Relaxed structures: Tl2TaSBr5

In Tl2TaSBr5, a fraction x of the Tl atoms was replaced by Rb. Every composition used one cell of 18 atoms with 4 of these sites, and the atoms and the lattice relaxed.

Tl2TaSBr5 (I4mm), relaxed in r2SCAN (VASP):
{"group": "I4mm", "cell": {"a": 7.23, "c": 10.667}, "sites": [["Br", "2a", 0, 0, 0.5134], ["Br", "8c", 0.2477, 0.2477, 0.7473], ["S", "2a", 0, 0, 0.9822], ["Ta", "2a", 0, 0, 0.7761], ["Tl", "4b", 0, 0.5, 0.0054]]}

RbTl3Ta2S2Br10 (Pmm2), unstable to distortion according to a learned potential, relaxed in PBEsol (GPAW):
{"group": "Pmm2", "cell": {"a": 7.129, "b": 7.136, "c": 10.486}, "sites": [["Br", "1a", 0, 0, 0.5099], ["Br", "1d", 0.5, 0.5, 0.0138], ["Br", "4i", 0.2486, 0.251, 0.2496], ["Br", "4i", 0.2495, 0.2507, 0.7427], ["Rb", "1c", 0.5, 0, 0.9993], ["S", "1a", 0, 0, 0.983], ["S", "1d", 0.5, 0.5, 0.4881], ["Ta", "1a", 0, 0, 0.7726], ["Ta", "1d", 0.5, 0.5, 0.2779], ["Tl", "1b", 0, 0.5, 0.0161], ["Tl", "1b", 0, 0.5, 0.5048], ["Tl", "1c", 0.5, 0, 0.5086]]}

RbTlTaSBr5 (Imm2), relaxed in r2SCAN (VASP):
{"group": "Imm2", "cell": {"a": 7.294, "b": 7.31, "c": 10.733}, "sites": [["Br", "2a", 0, 0, 0.5153], ["Br", "8e", 0.2464, 0.2456, 0.7481], ["Rb", "2b", 0, 0.5, 0.5004], ["S", "2a", 0, 0, 0.9806], ["Ta", "2a", 0, 0, 0.776], ["Tl", "2b", 0, 0.5, 0.0069]]}

RbTlTaSBr5 (Imm2), relaxed in PBEsol (GPAW):
{"group": "Imm2", "cell": {"a": 7.168, "b": 7.183, "c": 10.56}, "sites": [["Br", "2a", 0, 0, 0.5129], ["Br", "8e", 0.2498, 0.2485, 0.7459], ["Rb", "2b", 0, 0.5, 0.4987], ["S", "2a", 0, 0, 0.9831], ["Ta", "2a", 0, 0, 0.7744], ["Tl", "2b", 0, 0.5, 0.019]]}

Rb3TlTa2S2Br10 (Pmm2), unstable to distortion according to a learned potential, relaxed in PBEsol (GPAW):
{"group": "Pmm2", "cell": {"a": 7.225, "b": 7.229, "c": 10.594}, "sites": [["Br", "1a", 0, 0, 0.4821], ["Br", "1d", 0.5, 0.5, 0.9868], ["Br", "4i", 0.2469, 0.2487, 0.2478], ["Br", "4i", 0.251, 0.2534, 0.7554], ["Rb", "1b", 0, 0.5, 0.499], ["Rb", "1c", 0.5, 0, 0.0005], ["Rb", "1c", 0.5, 0, 0.4989], ["S", "1a", 0, 0, 0.0128], ["S", "1d", 0.5, 0.5, 0.5191], ["Ta", "1a", 0, 0, 0.2207], ["Ta", "1d", 0.5, 0.5, 0.7272], ["Tl", "1b", 0, 0.5, 0.9962]]}
